Relaxed crystal structures

KLi2Bi (Pmmn), relaxed in r2SCAN:
{"group": "Pmmn", "origin": 2, "cell": {"a": 4.873, "b": 7.194, "c": 6.644}, "sites": [["K", "2a", 0.25, 0.25, 0.1083], ["Li", "4e", 0.25, 0.0517, 0.6007], ["Bi", "2b", 0.25, 0.75, 0.3196]]}

Li3Bi (P63/mmc), relaxed in r2SCAN:
{"group": "P6_3/mmc", "cell": {"a": 4.782, "c": 8.505}, "sites": [["Bi", "2c", "1/3", "2/3", 0.25], ["Li", "2b", 0, 0, 0.25], ["Li", "4f", "1/3", "2/3", 0.5877]]}

Li3Bi (Pm-3n), relaxed in PBE:
{"group": "Pm-3n", "cell": {"a": 5.371}, "sites": [["Bi", "2a", 0, 0, 0], ["Li", "6c", 0.25, 0, 0.5]]}

Li3Bi (Pm-3n), relaxed in r2SCAN:
{"group": "Pm-3n", "cell": {"a": 5.358}, "sites": [["Bi", "2a", 0, 0, 0], ["Li", "6c", 0.25, 0, 0.5]]}

Li3Bi (R3m), relaxed in PBE:
{"group": "R3m", "cell": {"a": 4.777, "c": 37.619}, "sites": [["Bi", "3a", 0, 0, 0], ["Bi", "3a", 0, 0, 0.2213], ["Bi", "3a", 0, 0, 0.7724], ["Li", "3a", 0, 0, 0.074], ["Li", "3a", 0, 0, 0.1463], ["Li", "3a", 0, 0, 0.2997], ["Li", "3a", 0, 0, 0.3725], ["Li", "3a", 0, 0, 0.455], ["Li", "3a", 0, 0, 0.5561], ["Li", "3a", 0, 0, 0.6828], ["Li", "3a", 0, 0, 0.8512], ["Li", "3a", 0, 0, 0.925]]}

Li3Bi (P6/mmm), relaxed in r2SCAN:
{"group": "P6/mmm", "cell": {"a": 4.951, "c": 5.412}, "sites": [["Bi", "1a", 0, 0, 0], ["Li", "1b", 0, 0, 0.5], ["Li", "2c", "1/3", "2/3", 0]]}

Li3Bi (R-3m), relaxed in r2SCAN:
{"group": "R-3m", "cell": {"a": 4.757, "c": 59.524}, "sites": [["Bi", "3a", 0, 0, 0], ["Bi", "6c", 0, 0, 0.1334], ["Bi", "6c", 0, 0, 0.2672], ["Li", "6c", 0, 0, 0.0444], ["Li", "6c", 0, 0, 0.0861], ["Li", "6c", 0, 0, 0.1798], ["Li", "6c", 0, 0, 0.2213], ["Li", "6c", 0, 0, 0.3194], ["Li", "6c", 0, 0, 0.3771], ["Li", "6c", 0, 0, 0.4382], ["Li", "3b", 0, 0, 0.5]]}

Li3Bi (P63/mmc), relaxed in r2SCAN:
{"group": "P6_3/mmc", "cell": {"a": 4.743, "c": 7.924}, "sites": [["Bi", "2c", "1/3", "2/3", 0.25], ["Li", "2a", 0, 0, 0], ["Li", "4f", "1/3", "2/3", 0.5964]]}

KLi3Bi (P-3m1), relaxed in PBE:
{"group": "P-3m1", "cell": {"a": 4.786, "c": 15.934}, "sites": [["Bi", "2d", "1/3", "2/3", 0.1409], ["Li", "2c", 0, 0, 0.1244], ["Li", "2d", "1/3", "2/3", 0.9582], ["Li", "2d", "1/3", "2/3", 0.7896], ["K", "2d", "1/3", "2/3", 0.3846]]}

Li3Bi (P63/m), relaxed in r2SCAN:
{"group": "P6_3/m", "cell": {"a": 7.366, "c": 4.624}, "sites": [["Bi", "2c", "1/3", "2/3", 0.25], ["Li", "6h", 0.4424, 0.3482, 0.25]]}

Li3Bi (I4/m), relaxed in PBE:
{"group": "I4/m", "cell": {"a": 11.346, "c": 5.873}, "sites": [["Li", "8h", 0.0475, 0.3792, 0], ["Li", "16i", 0.121, 0.785, 0.2599], ["Bi", "8h", 0.2075, 0.5846, 0]]}

Li3Bi (P3m1), relaxed in r2SCAN:
{"group": "P3m1", "cell": {"a": 4.757, "c": 20.301}, "sites": [["Bi", "1a", 0, 0, 0], ["Bi", "1b", "1/3", "2/3", 0.2075], ["Bi", "1c", "2/3", "1/3", 0.3975], ["Bi", "1a", 0, 0, 0.5915], ["Bi", "1b", "1/3", "2/3", 0.7881], ["Li", "1a", 0, 0, 0.1499], ["Li", "1a", 0, 0, 0.286], ["Li", "1a", 0, 0, 0.4395], ["Li", "1a", 0, 0, 0.7301], ["Li", "1a", 0, 0, 0.8634], ["Li", "1b", "1/3", "2/3", 0.072], ["Li", "1b", "1/3", "2/3", 0.3446], ["Li", "1b", "1/3", "2/3", 0.4795], ["Li", "1b", "1/3", "2/3", 0.6344], ["Li", "1b", "1/3", "2/3", 0.936], ["Li", "1c", "2/3", "1/3", 0.0089], ["Li", "1c", "2/3", "1/3", 0.2381], ["Li", "1c", "2/3", "1/3", 0.5362], ["Li", "1c", "2/3", "1/3", 0.6705], ["Li", "1c", "2/3", "1/3", 0.8205]]}

Li3Bi (R3m), relaxed in r2SCAN:
{"group": "R3m", "cell": {"a": 4.771, "c": 63.332}, "sites": [["Bi", "3a", 0, 0, 0], ["Bi", "3a", 0, 0, 0.1322], ["Bi", "3a", 0, 0, 0.2666], ["Bi", "3a", 0, 0, 0.7306], ["Bi", "3a", 0, 0, 0.866], ["Li", "3a", 0, 0, 0.0442], ["Li", "3a", 0, 0, 0.0873], ["Li", "3a", 0, 0, 0.1779], ["Li", "3a", 0, 0, 0.2215], ["Li", "3a", 0, 0, 0.3124], ["Li", "3a", 0, 0, 0.3552], ["Li", "3a", 0, 0, 0.4044], ["Li", "3a", 0, 0, 0.4661], ["Li", "3a", 0, 0, 0.5332], ["Li", "3a", 0, 0, 0.6005], ["Li", "3a", 0, 0, 0.6744], ["Li", "3a", 0, 0, 0.777], ["Li", "3a", 0, 0, 0.8209], ["Li", "3a", 0, 0, 0.9117], ["Li", "3a", 0, 0, 0.9551]]}

Li3Bi (R3m), relaxed in r2SCAN:
{"group": "R3m", "cell": {"a": 4.753, "c": 60.727}, "sites": [["Bi", "3a", 0, 0, 0], ["Bi", "3a", 0, 0, 0.1991], ["Bi", "3a", 0, 0, 0.4665], ["Bi", "3a", 0, 0, 0.602], ["Bi", "3a", 0, 0, 0.7365], ["Li", "3a", 0, 0, 0.0502], ["Li", "3a", 0, 0, 0.0962], ["Li", "3a", 0, 0, 0.1477], ["Li", "3a", 0, 0, 0.2489], ["Li", "3a", 0, 0, 0.2945], ["Li", "3a", 0, 0, 0.3448], ["Li", "3a", 0, 0, 0.4135], ["Li", "3a", 0, 0, 0.5129], ["Li", "3a", 0, 0, 0.5569], ["Li", "3a", 0, 0, 0.6477], ["Li", "3a", 0, 0, 0.6915], ["Li", "3a", 0, 0, 0.7823], ["Li", "3a", 0, 0, 0.8272], ["Li", "3a", 0, 0, 0.8774], ["Li", "3a", 0, 0, 0.9462]]}
